Relaxed structures from a DFT study of an O vacancy near the interface of SiO2 on GaN(1-100)

They can include metastable forms and reference structures, such as a clean host or a free molecule. Learned potentials proposed many of the starting structures, and made any amorphous part.

A periodic cell (Ga80H4N80O69Si35, charge +2), relaxed in r2SCAN:
268
Lattice="12.7344 0 0 0 10.3688 0 -0.7418 0.9081 25.2844" pbc="T T T"
N 10.883 4.703 0.466
N 4.559 4.827 0.585
Ga 7.735 8.012 0.636
Ga 1.326 8.138 0.577
N 4.528 9.985 0.6
N 1.215 10.17 0.574
Ga 4.514 2.877 0.691
N 7.707 4.624 0.675
N 1.365 4.829 0.697
Ga 10.923 7.88 0.729
Ga 4.513 8.01 0.714
N 10.818 9.837 0.719
Ga 1.374 2.911 0.789
N 7.697 10.003 0.824
Ga 7.678 2.734 0.921
Ga 10.933 2.858 0.873
Ga 12.485 5.489 1.531
Ga 2.862 0.329 1.552
Ga 6.146 5.43 1.621
Ga 9.293 5.378 1.57
Ga 2.957 5.534 1.576
N 9.299 7.312 1.628
N 6.141 7.387 1.606
N 12.557 7.423 1.638
N 2.885 7.487 1.614
Ga 9.313 0.177 1.731
Ga 12.417 0.24 1.676
N 9.364 2.131 1.655
N 6.029 2.197 1.745
N 12.492 2.21 1.676
N 2.962 2.258 1.654
Ga 6.124 0.265 1.775
N 2.952 4.835 3.398
N 6.128 4.806 3.449
N 9.325 4.766 3.412
N 12.486 4.814 3.378
N 2.926 10.018 3.381
Ga 9.328 2.823 3.533
Ga 2.957 2.876 3.495
Ga 12.496 2.865 3.523
Ga 6.129 7.994 3.481
Ga 9.318 7.974 3.486
Ga 12.516 8.019 3.487
Ga 2.92 8.058 3.467
N 9.313 9.936 3.523
N 6.102 9.95 3.522
N 12.482 9.977 3.472
Ga 6.091 2.858 3.557
Ga 7.717 0.228 4.437
Ga 10.909 0.232 4.439
Ga 1.353 0.268 4.384
Ga 4.493 0.258 4.406
N 1.358 2.223 4.385
N 4.512 2.209 4.43
N 7.72 2.187 4.39
N 10.912 2.19 4.415
Ga 7.733 5.422 4.387
Ga 10.916 5.43 4.374
Ga 1.352 5.454 4.359
Ga 4.525 5.457 4.387
N 1.361 7.402 4.41
N 4.516 7.404 4.377
N 7.721 7.368 4.394
N 10.922 7.376 4.393
Ga 1.357 2.848 6.243
N 1.354 4.801 6.187
N 4.543 4.803 6.209
N 7.741 4.785 6.209
N 10.918 4.79 6.203
Ga 4.528 8.024 6.248
N 1.362 9.984 6.203
N 4.52 9.976 6.216
N 7.725 9.965 6.243
N 10.92 9.964 6.245
Ga 4.535 2.849 6.265
Ga 7.735 2.833 6.255
Ga 10.91 2.839 6.264
Ga 1.365 8.029 6.263
Ga 7.729 8.011 6.254
Ga 10.932 8.011 6.257
N 2.944 2.201 7.14
N 6.14 2.197 7.141
N 12.502 2.197 7.145
Ga 2.944 5.44 7.143
Ga 6.145 5.431 7.147
N 6.124 7.381 7.146
N 9.335 7.374 7.145
Ga 6.119 10.61 7.148
N 9.32 2.193 7.166
Ga 9.332 5.423 7.16
Ga 12.506 5.433 7.156
N -0.212 7.385 7.192
N 2.947 7.391 7.189
Ga 2.941 10.616 7.163
Ga 9.325 10.606 7.167
Ga 12.516 10.61 7.166
Ga -0.233 2.836 8.99
Ga 2.956 2.84 8.976
Ga 6.155 2.841 8.988
Ga 9.326 2.833 9.025
N -0.227 4.793 8.983
N 2.949 4.796 8.962
N 6.161 4.793 8.974
N 9.342 4.783 8.987
Ga 6.129 8.016 9.003
Ga 9.355 8.015 8.992
N -0.212 9.966 8.984
N 2.95 9.972 8.979
N 6.129 9.966 8.96
N 9.335 9.97 8.982
Ga -0.188 8.018 9.064
Ga 2.949 8.027 9.061
N 7.75 7.357 9.849
N 1.363 2.178 9.855
N 4.56 2.185 9.858
N 7.727 2.208 9.941
N 10.922 2.198 9.931
Ga 4.553 5.441 9.877
Ga 7.758 5.405 9.935
Ga 1.365 5.456 9.912
N 10.942 7.366 9.941
Ga 1.373 10.582 9.94
Ga 4.543 10.595 9.909
Ga 7.72 10.622 9.874
Ga 10.934 10.607 9.909
Ga 10.922 5.411 9.951
N 4.543 7.39 9.971
N 1.393 7.4 10.07
Ga 1.382 2.868 11.642
Ga 7.771 8.029 11.643
Ga 4.556 2.844 11.666
N 1.364 4.831 11.716
N 4.564 4.801 11.673
N 4.531 9.959 11.72
N 7.717 9.974 11.665
N 10.946 9.95 11.718
Ga 7.713 2.832 11.812
Ga 10.943 2.846 11.782
N 7.787 4.773 11.786
N 10.911 4.792 11.794
Ga 4.575 8.026 11.844
Ga 10.957 8.001 11.774
N 1.384 9.933 11.756
Ga 1.411 8.015 12.022
N 2.957 2.221 12.519
N -0.16 2.146 12.614
N 9.338 2.143 12.636
N 6.249 7.332 12.604
N 9.32 7.414 12.644
Ga 9.322 10.579 12.591
N 6.097 2.137 12.717
Ga 2.987 5.416 12.656
Ga 6.149 5.378 12.652
Ga -0.206 10.546 12.694
Ga 6.133 10.544 12.667
Ga 2.961 10.611 12.722
Ga -0.213 5.367 12.754
Ga 9.345 5.433 12.804
N -0.242 7.321 12.908
N 3.101 7.379 13.098
H 9.358 2.422 13.62
Si 0.058 2.76 14.248
Si 2.917 2.862 14.166
O 2.914 4.448 14.153
O 6.012 4.408 14.182
O 6.094 9.534 14.187
O 9.162 9.768 14.186
H 2.893 10.259 14.196
Si 5.778 2.836 14.327
O -0.176 4.341 14.256
Si 6.376 7.962 14.254
Si 9.22 8.172 14.255
O -0.231 9.617 14.268
Si 12.151 8.076 14.519
O 9.501 4.99 14.568
O 1.53 2.305 14.788
O 4.296 2.346 14.82
O 5.207 7.077 14.94
Si 3.634 7.497 14.879
O 7.832 7.587 14.886
O 10.607 7.74 14.939
O 11.704 1.911 15.079
O 6.715 2.161 15.426
O 3.696 8.913 15.721
O 2.833 6.457 15.81
O 0.178 7.404 15.767
Si 9.417 4.689 16.144
O 7.955 4.14 16.529
Si 11.411 2.269 16.621
O 10.437 3.525 16.613
Si 7.268 2.732 16.828
O 8.19 1.493 17.249
O 9.702 5.869 17.209
Si 3.958 9.107 17.326
O 10.762 1.008 17.386
O 0.054 2.645 17.365
Si 2.803 6.368 17.434
Si 0.147 7.571 17.387
O 0.519 9.121 17.649
O 2.899 10.25 17.786
O 1.269 6.531 17.928
O 6.233 3.05 18.021
O 3.418 4.996 18.028
O 3.672 7.635 17.979
O 5.382 9.552 17.999
Si 9.379 1.094 18.213
O 11.521 7.326 18.205
Si 10.167 6.542 18.587
Si 1.533 9.922 18.592
Si 0.481 2.421 18.904
O 9.125 10.037 18.852
O 8.944 7.487 19.063
O 0.859 0.88 19.183
O 1.717 3.36 19.194
Si 3.123 4.068 19.327
O 9.486 2.248 19.351
Si 5.817 2.627 19.513
O 4.241 2.941 19.599
Si 5.752 9.895 19.561
O 6.165 1.075 19.741
O 1.948 8.939 19.803
Si 8.635 8.865 19.813
O 12.023 2.842 19.902
O 10.496 5.629 19.925
O 7.036 9.024 20.086
Si 10.604 2.404 20.502
O 4.44 9.701 20.512
O 6.584 3.424 20.721
O 3.026 4.986 20.65
Si 3.078 8.941 20.939
O 8.221 5.451 21.147
O 10.759 0.974 21.223
O 5.51 5.777 21.18
O 9.598 8.944 21.151
Si 9.808 5.136 21.306
O 3.511 7.46 21.319
O 10.087 3.55 21.52
Si 6.776 4.82 21.5
Si 3.93 5.947 21.529
O -0.439 9.199 21.714
Si 10.795 9.836 21.779
O 2.294 9.599 22.209
O 10.38 5.777 22.732
Si 0.765 9.577 22.77
O 6.814 4.721 23.142
O 3.589 5.633 23.106
O 0.515 11.166 23.106
O 10.505 10.029 23.375
O 5.58 11.055 23.75
O 8.468 1.13 23.874
O 8.316 6.687 24
Si 9.917 6.454 24.126
O 5.657 6.852 24.113
O 0.654 8.678 24.099
Si 6.941 5.901 24.225
O 11.133 2.023 24.299
O 3.774 2.794 24.347
Si 4.059 6.583 24.311
Si 10.005 11.195 24.315
Si 0.07 1.666 24.353
O 0.737 3.103 24.418
O 3.451 8.049 24.436
H 7.155 8.837 24.397
Si 6.984 1.246 24.505
Si 4.3 1.334 24.477
O 10.598 7.828 24.503
O 6.638 2.78 24.65
H 0.631 6.008 24.994

A periodic cell (Ga80H4N80O69Si35, charge +2), relaxed in r2SCAN:
268
Lattice="12.7344 0 0 0 10.3688 0 -0.7418 0.9081 25.2844" pbc="T T T"
N 10.869 4.758 0.42
Ga 10.843 2.804 0.618
N 4.53 4.827 0.575
Ga 1.359 8.05 0.639
N 1.344 10.084 0.627
Ga 4.436 2.887 0.704
N 7.677 4.565 0.678
N 1.347 4.811 0.678
Ga 7.732 7.94 0.718
Ga 10.908 7.959 0.661
Ga 4.553 8.084 0.736
N 10.823 9.927 0.653
N 4.619 10.069 0.67
Ga 1.28 2.887 0.773
Ga 7.574 2.651 0.874
N 7.689 9.908 0.908
Ga 12.436 5.468 1.508
Ga 2.99 0.331 1.642
Ga 12.415 0.286 1.618
N 9.264 2.144 1.613
N 12.411 2.228 1.624
N 2.883 2.261 1.648
Ga 9.307 5.347 1.553
Ga 6.119 5.398 1.635
Ga 2.946 5.522 1.581
N 9.327 7.296 1.619
N 6.129 7.351 1.648
N 12.52 7.418 1.596
N 2.924 7.476 1.642
Ga 9.309 0.201 1.729
N 5.962 2.194 1.773
Ga 6.127 0.242 1.857
N 2.937 4.83 3.402
N 9.31 4.763 3.401
N 12.468 4.813 3.357
N 2.938 10.007 3.432
N 12.483 9.981 3.415
Ga 9.287 2.816 3.48
Ga 2.915 2.877 3.502
Ga 12.448 2.859 3.47
N 6.11 4.798 3.465
Ga 2.923 8.045 3.494
Ga 6.125 7.977 3.518
Ga 9.316 7.969 3.478
Ga 12.498 8.018 3.457
N 9.313 9.932 3.515
Ga 6.069 2.856 3.578
N 6.103 9.932 3.593
Ga 1.326 5.448 4.349
Ga 10.909 0.232 4.416
Ga 1.333 0.268 4.377
N 1.313 2.221 4.369
N 4.478 2.206 4.435
N 7.699 2.181 4.397
N 10.876 2.187 4.382
Ga 4.51 5.447 4.401
Ga 7.728 5.414 4.387
Ga 10.9 5.423 4.362
N 1.339 7.399 4.397
N 4.509 7.392 4.406
N 7.728 7.359 4.404
N 10.919 7.373 4.384
Ga 7.727 0.224 4.46
Ga 4.495 0.254 4.456
Ga 1.333 2.843 6.23
Ga 10.89 2.832 6.239
N 1.341 4.798 6.18
N 4.532 4.796 6.221
N 7.731 4.78 6.212
N 10.905 4.785 6.192
Ga 10.926 8.008 6.248
N 1.349 9.98 6.196
N 10.918 9.962 6.227
Ga 4.518 2.844 6.274
Ga 7.723 2.828 6.255
Ga 1.351 8.024 6.257
Ga 4.521 8.017 6.271
Ga 7.728 8.004 6.264
N 4.514 9.968 6.253
N 7.726 9.957 6.262
N 2.921 2.196 7.138
N 6.127 2.192 7.146
N 12.48 2.193 7.133
Ga 2.928 5.434 7.145
Ga 12.492 5.428 7.15
N 9.335 7.368 7.148
N 9.31 2.189 7.164
Ga 6.138 5.423 7.155
Ga 9.324 5.417 7.159
N 2.93 7.386 7.192
N 6.121 7.374 7.158
N 12.512 7.38 7.189
Ga 2.924 10.612 7.171
Ga 6.119 10.604 7.166
Ga 9.328 10.602 7.169
Ga 12.505 10.607 7.16
Ga -0.246 2.832 8.979
Ga 2.944 2.834 8.976
Ga 6.146 2.835 8.994
Ga 9.316 2.83 9.022
N -0.236 4.789 8.978
N 2.941 4.791 8.963
N 6.155 4.788 8.983
N 9.333 4.779 8.988
Ga 6.126 8.01 9.014
Ga 9.352 8.011 8.994
N -0.219 9.962 8.979
N 2.941 9.966 8.985
N 6.126 9.96 8.975
N 9.333 9.966 8.985
Ga -0.194 8.014 9.061
Ga 2.941 8.021 9.066
N 1.349 2.172 9.848
N 4.55 2.179 9.863
N 7.719 2.206 9.948
N 10.911 2.195 9.925
Ga 4.545 5.434 9.884
Ga 7.753 5.399 9.946
Ga 10.914 5.408 9.949
Ga 1.356 5.451 9.909
N 7.749 7.351 9.856
N 10.938 7.362 9.941
Ga 1.364 10.577 9.94
Ga 4.535 10.588 9.916
Ga 7.719 10.619 9.881
Ga 10.93 10.604 9.91
N 4.535 7.384 9.978
N 1.385 7.395 10.071
Ga 1.371 2.864 11.633
Ga 7.773 8.027 11.649
Ga 4.551 2.836 11.674
N 1.358 4.827 11.71
N 4.559 4.794 11.681
N 10.944 9.948 11.718
N 4.527 9.951 11.728
N 7.715 9.972 11.671
Ga 7.704 2.828 11.825
Ga 10.931 2.844 11.772
N 7.784 4.77 11.803
N 10.903 4.791 11.792
Ga 10.957 8 11.774
N 1.38 9.927 11.755
Ga 4.573 8.017 11.854
Ga 1.409 8.009 12.024
N 2.944 2.215 12.512
N -0.174 2.142 12.598
N 9.332 2.141 12.638
N 6.252 7.326 12.609
N 9.325 7.419 12.649
Ga 9.321 10.576 12.594
N 6.089 2.13 12.739
Ga -0.217 5.368 12.746
Ga 2.978 5.405 12.66
Ga 6.143 5.37 12.666
Ga -0.208 10.542 12.694
Ga 6.13 10.538 12.673
Ga 2.954 10.605 12.723
Ga 9.348 5.44 12.815
N -0.243 7.32 12.907
N 3.103 7.362 13.112
H 9.368 2.412 13.624
Si 0.03 2.76 14.228
Si 2.886 2.849 14.16
O -0.174 4.343 14.244
O 2.877 4.436 14.157
O 5.992 4.396 14.194
O 6.102 9.53 14.194
O 9.167 9.771 14.191
H 2.878 10.255 14.196
Si 6.387 7.958 14.258
Si 9.231 8.176 14.262
O -0.218 9.616 14.272
Si 5.752 2.826 14.352
Si 12.163 8.075 14.521
O 9.548 5.072 14.593
O 1.495 2.276 14.762
O 4.262 2.336 14.821
O 5.227 7.065 14.946
Si 3.652 7.476 14.891
O 7.843 7.588 14.893
O 11.621 1.956 15.042
O 10.62 7.757 14.953
O 6.649 2.154 15.488
O 3.717 8.91 15.698
O 0.201 7.381 15.754
O 2.888 6.435 15.856
Si 9.423 4.759 16.166
O 7.966 4.144 16.454
Si 11.416 2.345 16.593
O 10.472 3.625 16.657
Si 7.325 2.735 16.828
O 8.299 1.51 17.17
O 0.123 2.717 17.208
O 9.607 5.932 17.276
Si 3.984 9.148 17.296
O 10.839 1.098 17.441
Si 0.179 7.57 17.375
Si 2.854 6.4 17.485
O 0.525 9.137 17.591
O 2.918 10.299 17.719
O 1.31 6.555 17.946
O 3.681 7.704 17.986
O 5.411 9.564 17.987
O 6.428 3.048 18.127
Si 9.426 1.139 18.221
O 3.523 5.092 18.161
O 11.563 7.284 18.197
Si 1.533 9.99 18.502
Si 10.19 6.564 18.635
Si 0.514 2.507 18.755
O 9.149 10.091 18.872
O 0.86 0.964 19.054
O 1.748 3.436 19.072
O 9.084 7.571 19.242
Si 3.203 3.99 19.309
O 9.475 2.295 19.366
O 4.249 2.77 19.372
Si 5.834 2.545 19.524
Si 5.771 9.823 19.571
O 12.037 3.005 19.691
O 1.911 9.043 19.746
O 6.168 1.001 19.786
O 10.486 5.602 19.94
Si 8.7 8.967 19.913
O 7.083 9.008 20.111
Si 10.706 2.475 20.401
O 4.458 9.53 20.5
O 6.441 3.334 20.826
O 3.222 4.612 20.799
O 3.442 7.18 20.83
Si 3.077 8.734 20.791
O 11.058 1.015 20.98
O 8.221 5.277 21.223
Si 9.837 5.097 21.335
O 9.592 9.202 21.297
O 5.565 5.749 21.351
O 10.233 3.535 21.522
Si 3.946 5.836 21.506
Si 6.768 4.697 21.608
O -0.449 9.195 21.835
Si 10.888 10.035 21.821
O 2.322 9.075 22.191
O 10.375 5.824 22.725
Si 0.862 9.33 22.796
O 3.466 5.786 23.073
O 0.968 10.982 23.117
O 6.817 4.542 23.27
O 10.76 10.619 23.364
O 8.268 0.859 23.803
O 5.417 10.766 23.758
O 8.254 6.65 23.957
Si 9.869 6.525 24.095
O 5.635 6.782 24.086
Si 6.914 5.836 24.246
O 0.631 8.539 24.169
Si 9.815 1.13 24.313
Si 4.033 6.62 24.317
Si 0.648 1.421 24.406
O 10.106 2.697 24.382
O 3.569 2.776 24.37
O 0.498 2.97 24.387
O 10.421 7.999 24.354
H 7.062 8.858 24.449
O 3.493 8.103 24.482
Si 6.841 11.216 24.502
Si 4.531 1.534 24.57
O 6.138 2.371 24.722
H 0.62 6.019 24.983

A periodic cell (Ga80H4N80O69Si35, charge +1, net moment 1 μB), relaxed in r2SCAN:
268
Lattice="12.7344 0 0 0 10.3688 0 -0.7418 0.9081 25.2844" pbc="T T T"
N 10.881 4.693 0.475
N 4.56 4.833 0.599
Ga 7.727 8.042 0.641
Ga 1.332 8.133 0.577
N 4.546 10.005 0.618
N 1.223 10.157 0.571
Ga 4.562 2.857 0.682
N 7.702 4.632 0.693
N 1.369 4.817 0.698
Ga 10.914 7.877 0.742
Ga 4.508 8.061 0.712
N 10.826 9.834 0.731
Ga 1.401 2.894 0.778
N 7.712 10.026 0.832
Ga 10.938 2.847 0.889
Ga 7.714 2.734 0.95
Ga 2.911 0.318 1.525
Ga 12.49 5.48 1.528
Ga 6.143 5.444 1.626
Ga 9.286 5.383 1.578
Ga 2.967 5.531 1.572
N 9.296 7.314 1.646
N 6.137 7.397 1.613
N 12.555 7.413 1.639
N 2.882 7.48 1.619
Ga 9.312 0.186 1.739
Ga 12.43 0.236 1.67
Ga 6.084 0.261 1.709
N 9.398 2.139 1.726
N 12.512 2.207 1.677
N 2.983 2.256 1.654
N 6.073 2.201 1.754
N 2.957 4.835 3.405
N 9.331 4.774 3.429
N 12.492 4.812 3.383
N 2.931 10.021 3.384
Ga 2.971 2.873 3.482
Ga 6.113 2.856 3.549
Ga 12.51 2.862 3.52
N 6.134 4.81 3.459
Ga 6.132 8.015 3.471
Ga 9.32 7.98 3.49
Ga 12.521 8.019 3.482
Ga 2.924 8.063 3.46
N 9.325 9.938 3.537
N 6.114 9.966 3.507
N 12.491 9.978 3.475
Ga 9.346 2.829 3.561
Ga 7.715 0.233 4.423
Ga 10.918 0.234 4.439
Ga 1.366 0.269 4.375
Ga 4.508 0.259 4.388
N 1.371 2.225 4.39
N 4.526 2.213 4.43
N 7.733 2.193 4.415
N 10.935 2.193 4.438
Ga 7.734 5.43 4.388
Ga 10.923 5.434 4.375
Ga 1.36 5.454 4.354
Ga 4.532 5.461 4.383
N 1.364 7.402 4.415
N 4.52 7.409 4.381
N 7.722 7.376 4.402
N 10.93 7.379 4.402
Ga 1.366 2.851 6.238
N 1.359 4.805 6.192
N 4.547 4.808 6.215
N 7.745 4.792 6.219
N 10.924 4.796 6.212
Ga 4.532 8.031 6.24
N 1.368 9.988 6.206
N 4.527 9.982 6.215
N 7.731 9.972 6.245
Ga 7.741 2.838 6.26
Ga 10.922 2.843 6.272
Ga 4.544 2.852 6.255
Ga 1.37 8.033 6.258
Ga 7.732 8.019 6.25
Ga 10.938 8.016 6.256
N 10.928 9.968 6.253
N 2.952 2.205 7.143
N 6.145 2.203 7.149
Ga 2.949 5.445 7.14
Ga 6.148 5.437 7.145
N 9.339 7.38 7.15
Ga 6.124 10.615 7.142
N 9.328 2.199 7.177
N 12.514 2.201 7.156
Ga 9.336 5.429 7.159
Ga 12.512 5.438 7.156
N -0.206 7.39 7.199
N 2.951 7.396 7.192
N 6.127 7.387 7.151
Ga -0.211 10.614 7.164
Ga 2.949 10.62 7.155
Ga 9.33 10.611 7.163
Ga -0.226 2.841 8.991
Ga 2.96 2.844 8.971
Ga 6.158 2.846 8.986
Ga 9.331 2.839 9.026
N -0.223 4.798 8.99
N 2.951 4.802 8.966
N 6.163 4.799 8.979
N 9.346 4.789 8.993
Ga 6.131 8.023 8.999
Ga 9.358 8.021 8.989
N -0.207 9.971 8.989
N 2.954 9.977 8.979
N 6.133 9.973 8.963
N 9.339 9.976 8.986
Ga -0.184 8.023 9.062
Ga 2.953 8.032 9.056
N 1.37 2.182 9.86
N 4.563 2.191 9.862
N 7.73 2.215 9.945
N 10.927 2.204 9.938
Ga 4.555 5.446 9.875
Ga 7.759 5.411 9.932
Ga 1.368 5.46 9.912
N 7.752 7.363 9.852
N 10.945 7.371 9.944
Ga 1.378 10.586 9.938
Ga 4.546 10.6 9.906
Ga 7.723 10.628 9.871
Ga 10.939 10.612 9.909
Ga 10.925 5.417 9.951
N 4.545 7.396 9.975
N 1.397 7.405 10.075
Ga 1.385 2.871 11.642
Ga 7.772 8.037 11.641
Ga 4.557 2.849 11.665
N 1.364 4.835 11.72
N 4.564 4.807 11.675
N 4.532 9.964 11.722
N 7.719 9.982 11.667
N 10.948 9.956 11.722
Ga 7.715 2.838 11.81
Ga 10.945 2.85 11.783
N 7.786 4.779 11.787
N 10.91 4.797 11.799
Ga 4.575 8.03 11.843
Ga 10.958 8.006 11.773
N 1.387 9.936 11.759
Ga 1.412 8.017 12.02
N 2.958 2.227 12.524
N -0.156 2.148 12.616
N 9.339 2.15 12.64
N 6.251 7.338 12.606
N 9.32 7.422 12.645
Ga 9.323 10.585 12.59
N 6.097 2.143 12.718
Ga 2.988 5.419 12.655
Ga 6.149 5.383 12.651
Ga -0.202 10.547 12.697
Ga 6.134 10.549 12.665
Ga 2.963 10.616 12.723
Ga -0.213 5.368 12.756
Ga 9.342 5.441 12.802
N -0.242 7.322 12.908
N 3.103 7.378 13.103
H 9.359 2.426 13.624
Si 2.916 2.867 14.168
O 6.008 4.415 14.181
O 2.909 4.454 14.155
O 6.095 9.541 14.188
O 9.165 9.776 14.187
H 2.895 10.272 14.198
Si 0.057 2.76 14.25
Si 5.779 2.842 14.326
O -0.187 4.34 14.26
Si 6.376 7.968 14.255
Si 9.221 8.18 14.254
O -0.223 9.613 14.271
Si 12.153 8.073 14.519
O 9.461 5.013 14.572
O 1.53 2.312 14.795
O 4.297 2.354 14.824
O 5.213 7.078 14.942
Si 3.637 7.49 14.883
O 7.833 7.598 14.889
O 10.607 7.747 14.94
O 11.702 1.899 15.071
O 6.717 2.167 15.424
O 3.697 8.913 15.708
O 2.846 6.451 15.826
O 0.171 7.384 15.763
Si 9.379 4.692 16.145
O 7.914 4.16 16.544
Si 11.374 2.261 16.604
O 10.37 3.49 16.567
Si 7.252 2.735 16.836
O 9.706 5.849 17.223
O 8.181 1.5 17.252
Si 3.949 9.126 17.313
O 10.744 0.996 17.375
O -0.004 2.689 17.355
Si 0.138 7.57 17.384
Si 2.809 6.382 17.454
O 0.491 9.131 17.609
O 2.876 10.27 17.737
O 1.271 6.547 17.933
O 6.21 3.029 18.024
O 3.669 7.66 17.976
O 5.369 9.575 17.988
O 3.429 5.028 18.079
Si 9.367 1.09 18.217
O 11.519 7.309 18.211
Si 1.509 9.944 18.545
Si 10.161 6.532 18.602
Si 0.449 2.446 18.884
O 9.106 10.035 18.855
O 0.836 0.904 19.125
O 1.683 3.394 19.143
O 8.942 7.488 19.063
O 9.486 2.247 19.347
Si 3.108 4.048 19.338
Si 5.781 2.606 19.515
O 4.196 2.88 19.549
Si 5.73 9.881 19.564
O 1.919 8.963 19.748
O 6.147 1.06 19.755
Si 8.622 8.862 19.822
O 12.011 2.845 19.912
O 10.47 5.619 19.94
O 7.019 9.007 20.072
Si 10.595 2.391 20.512
O 4.412 9.66 20.495
O 6.522 3.431 20.713
O 3.029 4.879 20.713
Si 3.035 8.906 20.898
O 5.483 5.798 21.14
O 10.752 0.952 21.207
O 8.195 5.418 21.17
O 3.429 7.396 21.184
O 9.578 8.943 21.161
Si 9.785 5.118 21.326
O 10.072 3.532 21.528
Si 6.726 4.822 21.504
Si 3.906 5.928 21.525
O -0.451 9.164 21.687
Si 10.795 9.818 21.784
O 2.247 9.502 22.178
O 10.377 5.763 22.737
Si 0.741 9.536 22.767
O 6.696 4.738 23.134
O 3.577 5.681 23.107
O 0.501 11.13 23.094
O 10.582 10.012 23.383
O 8.474 0.952 23.835
O 5.638 11.155 23.79
O 8.3 6.625 23.976
Si 9.899 6.432 24.137
O 5.647 6.872 24.143
O 0.615 8.645 24.101
Si 4.098 1.241 24.235
Si 6.907 5.886 24.24
Si 0.073 1.636 24.345
O 11.132 2.001 24.298
Si 4.05 6.6 24.334
Si 10.008 11.159 24.314
O 3.962 2.835 24.41
O 0.743 3.075 24.408
H 7.175 8.795 24.417
Si 7.018 1.28 24.502
O 10.549 7.821 24.509
O 3.431 8.06 24.452
O 7.057 2.854 24.64
H 0.637 6.005 24.998
